Relaxed structures from a DFT study of these cases:
- an O vacancy with added N near the interface of amorphous SiO2 on amorphous InGaZnO4
- an O vacancy near the interface of amorphous SiO2 on amorphous InGaZnO4

They can include metastable forms and reference structures, such as a clean host or a free molecule. Learned potentials proposed many of the starting structures, and made any amorphous part.

A periodic cell (Ga20In20NO149Si35Zn20, charge +3), relaxed in r2SCAN:
245
Lattice="11 0 0 0 11 0 0 0 26.3236" pbc="T T T"
O 6.872 4.545 0.069
Si 9.268 10.064 0.104
O 7.569 9.987 0.211
O 6.7 1.906 0.421
Zn 8.895 2.116 0.388
O 4.538 10.325 0.372
O 9.766 0.511 0.489
Zn 0.471 5.782 0.506
O 1.507 7.484 0.549
O 4.614 3.763 0.592
Ga 6.209 0.174 0.709
O 2.034 2.574 0.738
In 5.378 5.817 0.912
O 1.868 10.435 0.869
O 9.589 6.004 1.033
O 6.705 7.428 1.151
O 9.942 9.027 1.192
O 9.165 3.284 1.938
Zn 2.989 3.913 1.947
Ga 0.788 8.782 1.876
In 8.673 7.511 1.996
In 1.759 1.081 2.189
O 1.077 4.831 2.231
Zn 4.424 9.523 2.424
O 6.008 10.924 2.513
O 4.3 5.48 2.696
Ga 10.678 3.724 2.829
O 2.501 8.509 2.825
Zn 7.833 2.547 2.997
O 6.019 2.938 3.205
O 10.758 7.594 3.209
O 0.545 10.283 3.295
O 3.379 10.987 3.309
O 3.142 2.558 3.401
O 0.448 2.153 3.455
Zn 3.555 7.072 3.648
O 8.063 8.552 3.742
Zn 7.423 10.359 3.727
Ga 5.557 4.6 3.798
Zn 0.741 6.052 3.844
In 4.962 1.275 3.918
O 7.017 5.759 3.942
O 8.514 1.005 3.985
O 4.962 8.429 4.063
Ga 2.16 9.873 4.139
O 10.209 4.702 4.445
Zn 6.575 7.523 4.633
In 10.536 0.67 4.669
O 2.345 6.242 4.944
In 9.831 8.388 4.939
Ga 2.44 2.193 5.092
O 6.283 10.982 5.276
O 4.767 4.662 5.442
O 1.585 0.572 5.487
In 8.322 5.133 5.473
O 7.242 3.363 5.684
O 2.637 9.075 5.696
O 4.15 1.797 5.84
Zn 5.01 9.432 5.826
In 7.796 1.367 5.993
O 1.735 3.628 6.026
O 9.568 10.186 5.953
Zn 10.792 3.772 6.116
Ga 3.079 4.934 6.187
O 8.569 7.114 6.244
O 0.177 7.29 6.166
O 9.96 1.995 6.289
Ga 1.971 7.55 6.5
O 6.065 7.898 6.679
Ga 5.662 3.639 6.788
In 2.167 10.479 7.294
O 9.425 4.791 7.363
O 3.134 6.385 7.392
O 4.328 10.197 7.497
Ga 4.562 1.034 7.569
O 6.226 1.881 7.557
Ga 10.109 6.737 7.592
O 3.981 3.947 7.718
O 6.551 5.098 7.701
Ga 7.545 8.197 7.729
Zn 5.121 6.519 7.922
Zn 9.805 10.119 7.949
Zn 0.07 1.777 8.002
O 1.744 8.592 8.212
O 2.849 1.339 8.312
O 0.462 10.969 8.337
O 9.28 8.254 8.428
N 8.547 0.77 8.68
O 9.179 1.847 8.725
Ga 2.694 3.139 8.704
Ga 7.93 4.318 8.659
O 0.846 3.347 8.817
O 0.422 6.161 8.774
O 6.958 9.142 9.25
Ga 6.78 1.252 9.483
In 2.326 6.98 9.456
O 4.499 7.52 9.466
In 4.843 9.515 9.645
O 5.072 0.625 9.655
Ga 10.849 4.679 9.686
O 7.007 3.105 9.804
O 9.011 4.981 9.979
Zn 1.024 9.594 9.985
O 3.488 3.069 10.412
Zn 5.321 3.841 10.674
O 3.317 5.678 10.714
O 6.216 5.659 10.726
O 2.946 10.04 10.655
O 10.334 10.272 10.653
In 8.43 9.372 10.843
O 7.756 0.515 10.918
In 3.19 1.051 10.918
O 1.418 8.009 11.149
O 9.87 2.471 11.326
O 0.578 4.929 11.348
Ga 7.959 5.743 11.39
Ga 4.773 6.643 11.356
Zn 2.42 4.24 11.601
Ga 10.642 0.809 11.685
O 8.893 7.281 11.654
O 1.337 1.536 11.851
In 7.903 2.499 11.894
O 4.838 8.42 12.016
O 5.784 2.418 12.099
In 0.308 6.834 12.453
Zn 10.635 3.781 12.621
O 7.745 4.47 12.693
In 2.783 8.891 12.76
O 7.623 9.386 12.785
O 3.667 1.117 12.981
O 4.625 5.583 13.113
O 9.989 10.985 13.253
Si 5.192 1.517 13.388
O 2.284 6.819 13.435
O 5.996 0.111 13.521
O 2.45 4.113 13.514
Ga 5.821 9.146 13.518
O 10.25 5.471 13.626
Zn 8.588 7.867 13.609
O 10.483 8.364 13.644
Zn 7.985 0.091 13.686
O 1.432 10.176 13.717
In 1.928 1.911 13.96
O 8.278 1.985 14.009
Si 3.174 5.539 13.953
O 10.893 2.598 14.098
In 6.115 4.272 14.059
Si 10.888 9.874 14.081
O 6.719 7.742 14.454
O 4.151 9.197 14.483
O 5.264 2.526 14.616
Si 9.518 2.487 14.972
Si 9.818 5.412 15.197
O 8.742 6.636 15.434
O 9.118 3.981 15.475
O 3.504 5.613 15.52
O 10.347 10.024 15.609
O 6.447 5.335 15.687
Si 7.098 6.771 15.722
O 2.199 1.967 15.92
O 0.126 5.608 16.097
Si 4.123 9.663 16.073
O 9.776 1.514 16.218
O 5.44 10.584 16.238
O 2.796 10.472 16.475
O 7.928 10.741 16.5
Si 9.535 10.968 16.648
O 4.452 3.7 17.042
Si 2.525 0.96 17.115
Si 3.663 5.093 17.056
O 6.753 7.46 17.129
O 4.298 8.42 17.073
Si 6.536 0.163 17.267
O 6.348 1.767 17.41
Si 0.629 5.476 17.628
O 2.16 4.954 17.659
Si 5.323 7.493 17.918
O 3.832 1.377 17.994
Si 4.995 2.501 17.962
O 4.551 6.081 17.988
O 10.009 10.685 18.149
O 1.309 0.908 18.169
O 0.541 6.965 18.264
O 10.634 4.485 18.432
O 6.434 10.515 18.75
Si 10.974 0.67 19.017
O 10.109 2.019 19.23
O 5.339 3.087 19.437
O 5.728 8.071 19.381
O 2.549 8.084 19.599
Si 10.366 3.528 19.709
Si 1.093 7.374 19.718
Si 5.82 9.608 19.939
O 4.279 9.947 20.326
O 0.328 0.029 20.443
O 3.129 4.103 20.445
O 0.106 8.403 20.484
O 9.101 4.055 20.602
O 1.253 6.03 20.594
O 0.67 3.491 20.658
Si 4.7 3.871 20.681
O 5.327 5.355 20.91
Si 3.28 8.798 20.864
Si 1.746 4.588 21.096
Si 0.577 9.714 21.329
O 6.633 9.783 21.324
O 4.006 7.631 21.743
O 2.133 9.522 21.745
O 4.916 3.021 22.042
Si 4.997 6.408 22.09
Si 8.795 3.954 22.181
O 7.516 3.024 22.494
O 6.42 7.029 22.511
O 1.886 4.714 22.706
O 10.765 9.858 22.706
O 8.869 8.05 22.836
Si 6.674 10.386 22.841
O 6.016 0.857 22.93
O 10.15 3.445 22.916
O 8.511 5.411 22.884
Si 6.083 2.455 22.991
Si 7.855 6.858 23.178
O 8.257 10.601 23.165
O 4.349 5.562 23.353
Si 9.388 9.484 23.405
Si 2.9 5.052 23.898
O 5.979 9.458 23.97
O 5.778 2.94 24.526
Si 10.535 3.461 24.479
O 0.676 2.357 24.796
O 2.935 3.687 24.806
O 2.358 6.32 24.788
O 7.627 6.864 24.812
O 9.642 9.403 25.006
O 10.862 4.929 25.142
O 2.904 0.919 25.233
O 9.069 3.19 25.19
O 2.763 9.099 25.156
Si 2.168 2.39 25.437
In 6.287 8.365 25.617
In 8.7 5.251 25.681
Si 2.724 7.571 25.748
Si 2.998 10.476 25.997
Si 5.924 3.232 26.097
O 4.289 7.33 26.251

A periodic cell (Ga20In20NO149Si35Zn20, charge +3), relaxed in r2SCAN:
245
Lattice="11 0 0 0 11 0 0 0 26.3236" pbc="T T T"
O 7.719 10.02 0.141
Si 9.38 10.023 0.118
O 4.768 10.257 0.105
O 6.804 1.87 0.368
Zn 8.848 2.082 0.44
Zn 0.452 5.679 0.523
O 1.513 7.381 0.461
O 9.957 0.491 0.579
O 4.659 3.587 0.633
Ga 6.31 0.137 0.664
O 2.006 2.419 0.709
O 2.012 10.298 0.748
In 5.398 5.756 0.894
O 9.531 5.969 0.944
O 6.607 7.497 1.198
O 9.998 8.971 1.201
In 0.891 0.793 1.568
In 8.615 7.473 1.943
Ga 0.836 8.517 1.884
O 9.171 3.139 2.034
Zn 2.998 3.616 1.991
O 1.099 4.71 2.208
O 6.335 10.925 2.47
O 4.324 5.336 2.635
Ga 10.736 3.6 2.844
O 2.452 8.278 2.839
Zn 5.107 9.401 2.908
O 10.757 7.381 3.086
O 0.5 1.976 3.234
Zn 7.973 2.336 3.211
O 0.67 10.215 3.154
O 3.724 10.765 3.158
O 6.189 2.833 3.345
Zn 3.617 6.93 3.552
O 3.472 2.737 3.722
O 8.119 8.544 3.721
Ga 5.539 4.492 3.773
In 5.026 1.205 3.879
O 7.055 5.574 3.929
Zn 0.779 5.915 3.854
Ga 2.371 9.826 3.892
Zn 7.539 10.353 3.955
O 5.101 8.026 4.229
O 8.694 0.897 4.327
O 10.359 4.448 4.511
In 10.896 0.6 4.705
In 9.93 8.227 4.813
O 2.389 6.178 4.898
Zn 6.821 7.353 4.913
O 5.911 10.647 5.048
Ga 2.795 2.292 5.343
O 1.966 0.669 5.433
In 8.406 4.902 5.37
O 4.813 4.75 5.464
O 2.66 9.1 5.584
O 8.615 6.919 5.91
O 10.419 9.913 5.878
O 7.274 3.164 6.001
O 0.202 7.018 6.049
Zn 4.838 9.185 5.955
O 4.616 2.018 6.182
Ga 3.184 5.124 6.238
Zn 0.035 3.77 6.334
In 8.445 1.497 6.365
O 10.488 1.909 6.392
O 2.02 3.641 6.395
Ga 1.934 7.581 6.359
Ga 5.608 3.723 6.782
O 6.178 7.946 6.918
O 6.614 10.991 7.037
N 7.783 10.539 7.163
O 9.483 4.699 7.28
In 2.064 10.55 7.25
O 3.157 6.553 7.382
Ga 10.013 6.562 7.441
O 4.136 10.121 7.606
Ga 4.536 0.93 7.688
O 6.607 5.066 7.712
Zn 10.536 9.421 7.789
Ga 7.555 8.671 7.906
O 4.133 4.039 8.03
O 1.455 8.621 7.989
Zn 5.374 6.616 8.209
O 2.808 1.365 8.253
O 9.264 8.082 8.283
O 8.547 2.115 8.433
Zn 10.593 1.689 8.469
Ga 2.52 3.151 8.541
O 0.413 10.97 8.546
Ga 7.976 4.09 8.582
O 0.393 6.15 8.707
O 0.651 3.304 8.872
O 5.461 0.771 9.264
In 2.237 7.108 9.359
O 4.354 7.716 9.497
Ga 7.139 1.444 9.588
O 6.951 9.174 9.594
Ga 10.774 4.746 9.702
In 4.857 9.68 9.746
O 6.739 3.253 9.819
O 8.926 5.008 9.895
Zn 4.992 4.162 9.998
Zn 0.994 9.882 10.226
O 3.236 3.138 10.344
O 6.105 5.92 10.526
O 3.288 5.739 10.599
O 2.983 10.293 10.668
O 10.278 10.437 10.887
O 7.764 0.653 11.07
In 2.991 1.268 11.111
O 1.396 8.154 11.103
In 8.392 9.553 11.101
Ga 7.832 5.838 11.231
Ga 4.67 6.785 11.334
O 9.666 2.632 11.445
O 0.472 5.076 11.368
Zn 2.323 4.388 11.561
O 8.824 7.342 11.669
Ga 10.437 1.001 11.902
O 1.154 1.708 12.003
In 7.674 2.632 12.05
O 4.742 8.555 12.057
O 5.597 2.385 12.153
In 0.15 6.987 12.389
O 7.531 4.659 12.632
Zn 10.491 3.942 12.655
In 2.716 8.96 12.851
O 7.57 9.494 13.013
O 3.502 1.161 13.14
O 4.476 5.757 13.08
O 2.128 6.926 13.443
O 9.852 0.122 13.459
Si 5.056 1.569 13.477
O 2.353 4.235 13.488
Zn 8.473 7.848 13.643
O 10.353 8.466 13.648
Ga 5.737 9.203 13.597
O 5.858 0.163 13.671
O 10.149 5.607 13.668
O 1.32 10.225 13.698
Si 3.047 5.666 13.944
Zn 7.83 0.19 14.034
In 5.897 4.387 13.986
In 1.82 2.134 14.067
O 8.154 2.125 14.126
Si 10.795 9.95 14.138
O 10.779 2.756 14.152
O 6.549 7.673 14.4
O 4.056 9.203 14.562
O 5.128 2.632 14.666
Si 9.425 2.615 15.05
Si 9.736 5.53 15.241
O 3.429 5.665 15.506
O 8.627 6.73 15.471
O 9.063 4.103 15.581
O 6.378 5.311 15.677
Si 6.965 6.773 15.702
O 10.378 10.068 15.712
O 2.09 2.105 16.024
O 0.046 5.753 16.135
Si 4.025 9.711 16.134
O 9.731 1.594 16.255
O 5.393 10.558 16.285
O 7.895 10.812 16.395
O 2.727 10.588 16.476
Si 9.51 0.043 16.668
Si 3.59 5.119 17.042
O 4.402 3.743 17.051
O 6.595 7.516 17.072
Si 2.448 1.052 17.167
O 4.143 8.493 17.17
Si 6.512 0.18 17.252
O 6.296 1.776 17.374
O 2.084 4.939 17.624
Si 0.585 5.543 17.643
Si 4.965 2.537 17.948
Si 5.209 7.537 17.929
O 3.779 1.436 18.028
O 4.447 6.122 17.986
O 1.232 0.949 18.218
O 9.884 10.786 18.2
O 0.618 7.019 18.305
O 10.565 4.584 18.462
O 6.506 10.517 18.727
Si 10.889 0.742 19.065
O 10.038 2.103 19.283
O 5.389 3.111 19.407
O 5.714 8.085 19.373
O 2.65 8.122 19.644
Si 10.321 3.617 19.737
Si 1.2 7.4 19.751
Si 5.899 9.614 19.93
O 3.133 4.006 20.378
O 4.386 9.999 20.381
O 0.261 0.068 20.472
O 0.201 8.423 20.505
O 0.651 3.541 20.639
Si 4.71 3.862 20.65
O 1.381 6.049 20.614
O 9.101 4.177 20.68
O 5.256 5.378 20.869
Si 3.364 8.86 20.906
Si 1.795 4.564 21.065
Si 0.632 9.758 21.326
O 6.782 9.76 21.272
O 2.201 9.634 21.721
O 4.07 7.689 21.807
O 4.952 3.013 22.009
Si 5.024 6.414 22.086
Si 8.819 3.98 22.256
O 6.501 6.954 22.44
O 7.532 3.055 22.526
O 1.97 4.611 22.671
O 10.843 9.842 22.714
O 6.092 0.826 22.846
Si 6.769 10.358 22.795
O 10.173 3.409 22.935
O 8.929 8.034 22.921
Si 6.104 2.423 22.964
O 8.556 5.397 23.093
O 8.338 10.595 23.18
O 4.402 5.543 23.345
Si 7.862 6.884 23.256
Si 9.474 9.485 23.428
Si 2.948 5.012 23.871
O 6.076 9.382 23.869
O 5.76 2.843 24.506
Si 10.593 3.379 24.492
O 2.35 6.297 24.675
O 0.752 2.275 24.754
O 2.982 3.672 24.827
O 7.562 6.916 24.869
O 9.834 9.478 25.01
O 10.911 4.846 25.145
O 2.89 9.023 25.077
O 3.009 0.877 25.176
O 9.143 3.088 25.222
Si 2.251 2.33 25.404
In 8.701 5.207 25.563
In 6.148 8.412 25.628
Si 2.742 7.505 25.675
Si 3.162 10.411 25.916
Si 5.946 3.158 26.07
O 4.295 7.199 26.174
O 6.855 4.517 26.294

A periodic cell (Ga20In20NO149Si35Zn20, charge +4, net moment 1 μB), relaxed in r2SCAN:
245
Lattice="11 0 0 0 11 0 0 0 26.3236" pbc="T T T"
O 6.831 4.487 0.098
Si 9.354 10.012 0.082
O 7.681 10.002 0.165
O 6.681 1.824 0.342
Zn 8.73 1.992 0.343
O 4.5 10.268 0.395
Zn 0.516 5.72 0.508
Ga 6.204 0.071 0.65
O 9.892 0.477 0.592
O 1.609 7.368 0.606
O 1.888 2.395 0.745
O 4.587 3.654 0.663
O 1.757 10.259 0.757
In 5.421 5.787 1.012
O 6.792 7.387 1.093
O 10.02 8.919 1.096
O 9.626 5.842 1.206
In 0.759 0.862 1.655
Zn 2.976 3.709 1.906
Ga 0.873 8.675 1.874
O 9.203 3.005 1.952
In 8.709 7.491 2.016
O 1.123 4.737 2.207
Zn 4.397 9.602 2.474
O 6.064 10.941 2.459
O 4.302 5.524 2.723
Ga 10.609 3.787 2.771
O 2.514 8.601 2.877
Zn 7.878 2.421 3.125
O 3.353 0.119 3.192
O 10.819 7.547 3.179
O 0.47 10.371 3.182
O 6.111 2.976 3.261
O 0.466 2.173 3.41
In 4.91 1.336 3.731
O 3.421 2.892 3.666
Zn 3.612 7.152 3.655
O 8.137 8.656 3.692
Ga 5.527 4.621 3.842
O 7 5.79 3.81
Zn 0.792 5.987 3.808
Zn 7.259 10.366 3.904
O 5.029 8.483 4.073
Ga 2.132 10.097 4.091
O 8.458 0.936 4.251
O 10.213 4.69 4.381
Ga 1.962 2.391 4.598
Zn 6.644 7.546 4.669
In 10.514 0.612 4.788
O 2.335 6.353 4.904
In 9.854 8.234 4.936
O 5.942 0.198 5.217
In 8.38 5.204 5.316
O 1.722 0.721 5.378
O 4.726 4.825 5.489
O 2.566 9.188 5.672
O 7.17 3.625 5.798
O 1.615 3.727 5.833
Zn 4.952 9.477 5.854
O 10.579 9.854 5.91
O 8.317 7.179 5.994
Ga 2.966 5 6.141
In 7.708 1.669 6.195
O 9.953 2.024 6.258
Zn 10.751 3.795 6.296
O 0.101 7.005 6.278
Ga 1.859 7.628 6.413
O 5.926 7.857 6.732
N 7.906 9.857 6.656
Ga 5.527 3.847 6.857
In 2.097 10.613 7.236
O 5.823 2.064 7.282
O 9.332 4.853 7.298
O 3.004 6.478 7.377
O 8.157 10.859 7.355
O 3.69 3.952 7.629
Ga 7.551 8.145 7.623
O 4.291 10.163 7.601
Zn 10.494 9.442 7.834
Ga 10.229 6.445 7.851
Zn 4.961 6.713 7.92
Ga 4.692 0.9 7.998
O 6.274 4.992 8.135
Zn 10.337 1.66 8.194
O 1.458 8.641 8.167
O 2.92 1.28 8.34
O 0.395 0.08 8.376
O 8.361 2.223 8.392
O 9.302 7.985 8.423
Ga 2.442 3.048 8.597
Ga 7.939 4.103 8.643
O 0.607 3.167 8.724
O 0.462 5.869 9.063
O 6.994 8.957 9.3
In 2.252 6.936 9.424
O 4.304 7.642 9.507
O 5.471 0.617 9.699
Ga 7.136 1.477 9.685
In 4.974 9.523 9.781
Zn 5.185 4.406 9.949
O 8.983 4.946 9.942
Zn 1.118 9.715 10.04
O 6.788 3.27 10.12
Ga 10.781 4.25 10.059
O 3.363 3.06 10.281
O 3.58 5.582 10.563
O 10.318 10.238 10.583
O 6.3 6.064 10.693
In 8.537 9.178 10.695
O 3.02 10.139 10.671
In 3.124 1.14 10.924
O 9.997 2.663 11.022
O 8.045 0.817 11.14
O 1.497 8.056 11.126
Ga 8.002 5.87 11.265
Ga 4.787 6.789 11.38
Ga 10.481 0.895 11.479
O 0.719 4.902 11.512
Zn 2.627 4.291 11.596
O 9.107 7.282 11.61
O 1.26 1.345 11.857
In 8.102 2.904 11.94
O 4.816 8.558 12.034
In 0.233 6.903 12.322
O 5.873 2.641 12.54
O 7.557 9.356 12.566
O 7.773 4.785 12.733
In 2.782 8.956 12.784
O 3.697 1.117 12.976
O 9.994 0.064 13.135
O 4.593 5.815 13.134
Zn 7.979 0.218 13.15
Zn 0.488 4.09 13.304
Si 5.178 1.492 13.514
O 2.472 4.321 13.525
O 2.234 6.986 13.468
Ga 5.838 9.206 13.543
O 6.036 0.132 13.605
Zn 8.564 7.944 13.573
O 10.445 8.428 13.567
O 10.363 5.604 13.73
O 1.374 10.201 13.826
O 8.332 2.067 13.893
In 6.057 4.418 13.909
In 1.753 1.337 13.959
Si 3.158 5.748 13.992
Si 10.767 9.928 14.03
O 10.959 2.526 14.176
O 6.783 7.881 14.504
O 4.146 9.268 14.52
O 5.232 2.599 14.716
Si 9.504 2.509 14.947
Si 9.818 5.479 15.253
O 9.148 4.017 15.432
O 8.735 6.68 15.483
O 10.169 10.066 15.521
O 6.4 5.408 15.584
O 3.49 5.753 15.559
O 2.476 1.906 15.727
Si 7.097 6.82 15.733
Si 4.116 9.683 16.132
O 9.633 1.527 16.206
O 0.116 5.604 16.177
O 5.391 10.655 16.32
O 2.776 10.465 16.566
O 7.872 10.699 16.735
Si 9.452 10.98 16.66
O 4.488 3.751 16.985
Si 2.58 1.021 17.069
Si 3.669 5.135 17.061
O 4.309 8.423 17.099
O 6.742 7.436 17.169
Si 6.478 0.198 17.391
O 6.339 1.815 17.468
O 2.179 4.906 17.66
Si 0.643 5.418 17.689
O 1.262 1.152 17.974
O 3.819 1.469 18.016
Si 4.995 2.584 17.978
O 4.541 6.09 18.039
Si 5.32 7.499 17.967
O 10.135 10.658 18.072
O 0.551 6.884 18.361
O 10.675 4.38 18.459
Si 0.064 0.673 18.929
O 6.276 10.598 18.883
O 10.113 1.926 19.297
O 5.303 3.223 19.431
O 5.712 8.093 19.424
Si 10.39 3.441 19.744
Si 1.036 7.308 19.83
O 2.532 7.941 19.763
Si 5.731 9.611 20.035
O 0.629 10.972 20.255
O 4.187 9.885 20.447
O 3.127 4.282 20.485
O 0.051 8.406 20.491
O 9.105 3.975 20.591
O 0.705 3.413 20.689
Si 4.687 3.965 20.711
O 1.076 5.991 20.765
O 5.399 5.399 21.021
Si 3.232 8.712 21.011
Si 1.704 4.567 21.17
Si 0.58 9.731 21.274
O 6.556 9.755 21.421
O 4.013 7.603 21.913
O 2.056 9.412 21.874
O 4.862 3.034 22.025
Si 8.767 3.958 22.163
Si 5.016 6.388 22.24
O 7.459 3.081 22.521
O 10.628 10.074 22.516
O 8.549 5.467 22.742
O 1.872 4.591 22.781
O 6.397 7.035 22.773
O 5.946 0.888 22.936
O 10.098 3.431 22.933
O 8.859 8.13 22.859
Si 6.602 10.416 22.912
Si 6.025 2.487 22.992
Si 7.935 6.865 23.215
O 8.175 10.656 23.244
O 4.342 5.468 23.432
Si 9.372 9.593 23.359
Si 2.894 4.944 23.959
O 5.92 9.548 24.103
O 5.705 2.96 24.528
Si 10.496 3.406 24.488
O 0.625 2.276 24.776
O 2.342 6.207 24.841
O 2.909 3.583 24.881
O 7.835 6.833 24.865
O 9.799 9.568 24.931
O 2.815 8.978 25.139
O 2.848 0.812 25.219
O 9.043 3.12 25.218
O 10.828 4.857 25.189
Si 2.116 2.276 25.434
In 6.333 8.254 25.567
In 8.708 5.171 25.82
Si 2.787 7.465 25.759
Si 2.982 10.368 25.982
Si 5.872 3.181 26.106
O 4.365 7.215 26.2

A periodic cell (Ga20In20NO149Si35Zn20, charge +4, net moment 1 μB), relaxed in r2SCAN:
245
Lattice="11 0 0 0 11 0 0 0 26.3236" pbc="T T T"
O 6.915 4.499 0.021
Si 9.332 10.017 0.11
O 7.634 9.927 0.202
Zn 8.97 2.051 0.317
O 4.65 10.229 0.269
O 6.767 1.85 0.425
O 9.829 0.453 0.546
Zn 0.457 5.722 0.5
O 1.542 7.407 0.508
O 4.677 3.673 0.582
Ga 6.277 0.11 0.695
O 2.076 2.469 0.703
O 1.978 10.339 0.83
In 5.404 5.755 0.863
O 9.556 5.952 0.954
O 6.605 7.454 1.139
O 9.998 8.957 1.177
In 8.602 7.488 1.821
Ga 0.879 8.676 1.829
O 9.236 3.149 1.924
Zn 3.028 3.817 1.881
In 1.836 0.959 2.152
O 1.102 4.692 2.176
Zn 4.561 9.383 2.474
O 6.061 10.833 2.505
O 4.307 5.378 2.64
Ga 10.759 3.546 2.803
O 2.691 8.405 2.772
Zn 7.891 2.37 2.922
O 10.95 7.455 3.087
O 0.672 10.172 3.235
O 6.112 2.821 3.263
O 3.465 10.886 3.307
O 3.196 2.473 3.358
O 0.549 2.008 3.491
O 8.128 8.488 3.618
Ga 5.54 4.492 3.745
Zn 3.702 6.976 3.663
Zn 7.462 10.267 3.742
O 7.001 5.625 3.827
Zn 0.837 5.892 3.777
In 5 1.191 3.902
O 8.577 0.896 4.045
Ga 2.265 9.729 4.087
O 5.124 8.293 4.178
O 10.29 4.48 4.425
In 10.607 0.502 4.673
Zn 6.793 7.395 4.729
In 9.905 8.163 4.737
O 2.416 6.146 4.894
Ga 2.425 2.125 5.025
In 8.368 4.906 5.238
O 6.337 10.909 5.322
O 4.765 4.584 5.407
O 1.628 0.501 5.524
O 2.702 8.979 5.677
O 4.172 1.765 5.788
O 7.225 3.268 5.837
O 8.588 6.872 5.874
Zn 5.074 9.335 5.889
O 9.922 9.885 5.879
In 7.808 1.297 6.034
O 1.738 3.542 6.016
O 0.176 7.034 6.039
Zn 10.794 3.593 6.151
Ga 3.085 4.858 6.178
O 9.949 1.803 6.374
Ga 1.949 7.429 6.376
Ga 5.625 3.638 6.812
O 6.167 7.907 6.849
O 9.324 4.645 7.319
In 2.197 10.396 7.291
O 3.114 6.342 7.38
Ga 9.999 6.481 7.384
Ga 4.495 1.003 7.462
O 4.341 10.162 7.552
O 6.168 1.772 7.699
O 3.929 3.866 7.699
O 6.407 5.12 7.74
Zn 10.514 9.353 7.664
Zn 5.051 6.569 7.97
Ga 7.466 8.309 8.014
O 1.469 8.495 7.986
Zn 0.023 1.593 8.057
O 2.818 1.291 8.277
O 9.228 8.005 8.265
O 0.476 10.82 8.461
Ga 7.84 4.417 8.63
O 0.354 6.033 8.641
Ga 2.604 3.083 8.668
O 0.743 3.236 8.832
N 8.526 0.817 9.028
O 9.167 1.822 8.97
In 2.161 6.991 9.38
O 4.33 7.634 9.453
O 6.951 9.188 9.515
Ga 6.471 1.459 9.599
Ga 10.766 4.641 9.672
O 6.913 3.246 9.823
In 4.786 9.564 9.845
O 4.911 0.621 9.904
O 8.93 5.068 9.954
Zn 0.92 9.785 10.21
O 3.392 3.123 10.387
Zn 5.197 4.006 10.651
O 3.245 5.739 10.674
O 6.136 5.811 10.687
O 7.702 0.694 10.786
O 2.812 10.106 10.812
O 10.262 10.47 10.87
In 3.092 1.136 11.026
O 1.272 8.041 11.037
In 8.407 9.553 11.043
O 0.484 5.014 11.323
Ga 4.667 6.75 11.329
Ga 7.882 5.866 11.357
O 9.777 2.599 11.454
Zn 2.318 4.311 11.561
O 8.822 7.399 11.687
Ga 10.581 0.986 11.919
O 1.274 1.718 11.953
In 7.818 2.624 11.989
O 4.816 8.543 11.993
O 5.706 2.49 12.053
In 0.193 6.947 12.414
Zn 10.574 3.929 12.678
O 7.641 4.621 12.688
In 2.725 8.986 12.801
O 7.613 9.562 12.96
O 3.597 1.234 13.062
O 4.546 5.72 13.08
O 9.904 0.127 13.449
Si 5.135 1.64 13.393
O 2.207 6.941 13.405
O 5.943 0.243 13.547
O 2.375 4.246 13.489
Ga 5.787 9.248 13.544
O 10.184 5.604 13.655
Zn 8.535 7.942 13.661
O 10.42 8.475 13.655
O 1.364 10.259 13.707
Si 3.103 5.664 13.931
In 1.907 2.122 14.045
Zn 7.881 0.205 14.1
O 8.218 2.135 14.089
O 10.849 2.733 14.147
In 6.033 4.454 14.071
Si 10.844 9.964 14.15
O 6.633 7.753 14.409
O 4.112 9.263 14.483
O 5.22 2.685 14.586
Si 9.484 2.62 15.034
Si 9.784 5.547 15.239
O 9.107 4.113 15.548
O 3.479 5.681 15.489
O 8.694 6.764 15.47
O 6.432 5.409 15.744
Si 7.042 6.863 15.73
O 10.397 10.075 15.713
O 2.134 2.117 16.005
O 0.107 5.761 16.108
Si 4.074 9.742 16.075
O 9.763 1.604 16.245
O 5.44 10.601 16.214
O 2.775 10.608 16.427
O 7.921 10.841 16.373
Si 9.54 0.056 16.673
O 4.441 3.763 17.03
Si 3.639 5.149 17.033
Si 2.482 1.056 17.149
O 6.667 7.614 17.09
O 4.197 8.514 17.096
Si 6.526 0.208 17.235
O 6.317 1.804 17.362
O 2.137 4.987 17.621
Si 0.626 5.565 17.631
Si 4.986 2.561 17.95
Si 5.25 7.582 17.909
O 3.805 1.451 18.014
O 4.513 6.155 17.953
O 1.258 0.919 18.184
O 9.9 10.786 18.201
O 0.612 7.039 18.293
O 10.606 4.582 18.416
O 6.486 10.539 18.704
Si 10.922 0.74 19.056
O 10.08 2.108 19.238
O 5.394 3.136 19.408
O 5.702 8.122 19.367
O 2.631 8.151 19.629
Si 10.354 3.622 19.696
Si 1.183 7.426 19.745
Si 5.875 9.65 19.925
O 3.153 4.059 20.389
O 4.357 10.028 20.364
O 0.284 0.085 20.471
O 0.184 8.445 20.504
O 0.68 3.551 20.602
O 9.12 4.172 20.62
O 1.365 6.071 20.602
Si 4.728 3.898 20.657
O 5.287 5.409 20.872
Si 3.346 8.881 20.897
Si 1.796 4.593 21.059
Si 0.619 9.772 21.339
O 6.745 9.784 21.274
O 2.186 9.635 21.735
O 4.056 7.708 21.79
O 4.967 3.057 22.02
Si 5.011 6.439 22.087
Si 8.836 3.981 22.196
O 7.559 3.044 22.472
O 6.468 7 22.483
O 1.943 4.641 22.67
O 10.816 9.867 22.722
O 6.071 0.856 22.832
O 8.91 8.045 22.847
Si 6.735 10.386 22.798
O 10.202 3.438 22.879
Si 6.13 2.449 22.951
O 8.552 5.401 23.005
Si 7.877 6.876 23.207
O 8.305 10.599 23.178
O 4.376 5.564 23.338
Si 9.438 9.481 23.411
Si 2.937 5 23.87
O 6.008 9.457 23.901
Si 10.594 3.404 24.443
O 5.831 2.866 24.507
O 0.733 2.294 24.746
O 2.344 6.26 24.731
O 2.984 3.637 24.789
O 7.616 6.898 24.834
O 9.72 9.396 25.003
O 9.117 3.119 25.131
O 10.905 4.862 25.127
O 2.814 9.028 25.099
O 2.971 0.851 25.19
Si 2.224 2.318 25.396
In 8.723 5.203 25.558
In 6.203 8.377 25.578
Si 2.741 7.499 25.688
Si 3.086 10.4 25.939
Si 5.985 3.166 26.075
O 4.303 7.23 26.165
